Relaxed crystal structures

YHfB4 (Pmmm), relaxed in r2SCAN:
{"group": "Pmmm", "cell": {"a": 3.205, "b": 3.65, "c": 5.62}, "sites": [["Y", "1a", 0, 0, 0], ["Hf", "1d", 0.5, 0, 0.5], ["B", "2r", 0, 0.5, 0.3408], ["B", "2t", 0.5, 0.5, 0.1803]]}

SrLaCu4 (Pmmm), relaxed in r2SCAN:
{"group": "Pmmm", "cell": {"a": 4.047, "b": 4.28, "c": 7.378}, "sites": [["Sr", "1a", 0, 0, 0], ["La", "1g", 0, 0.5, 0.5], ["Cu", "2s", 0.5, 0, 0.3352], ["Cu", "2t", 0.5, 0.5, 0.17]]}

ScHfB4 (Pmmm), relaxed in r2SCAN:
{"group": "Pmmm", "cell": {"a": 3.136, "b": 3.495, "c": 5.441}, "sites": [["Sc", "1a", 0, 0, 0], ["Hf", "1d", 0.5, 0, 0.5], ["B", "2r", 0, 0.5, 0.3336], ["B", "2t", 0.5, 0.5, 0.1673]]}

YZrB4 (Pmmm), relaxed in r2SCAN:
{"group": "Pmmm", "cell": {"a": 3.223, "b": 3.692, "c": 5.634}, "sites": [["Y", "1a", 0, 0, 0], ["Zr", "1d", 0.5, 0, 0.5], ["B", "2r", 0, 0.5, 0.3397], ["B", "2t", 0.5, 0.5, 0.1775]]}
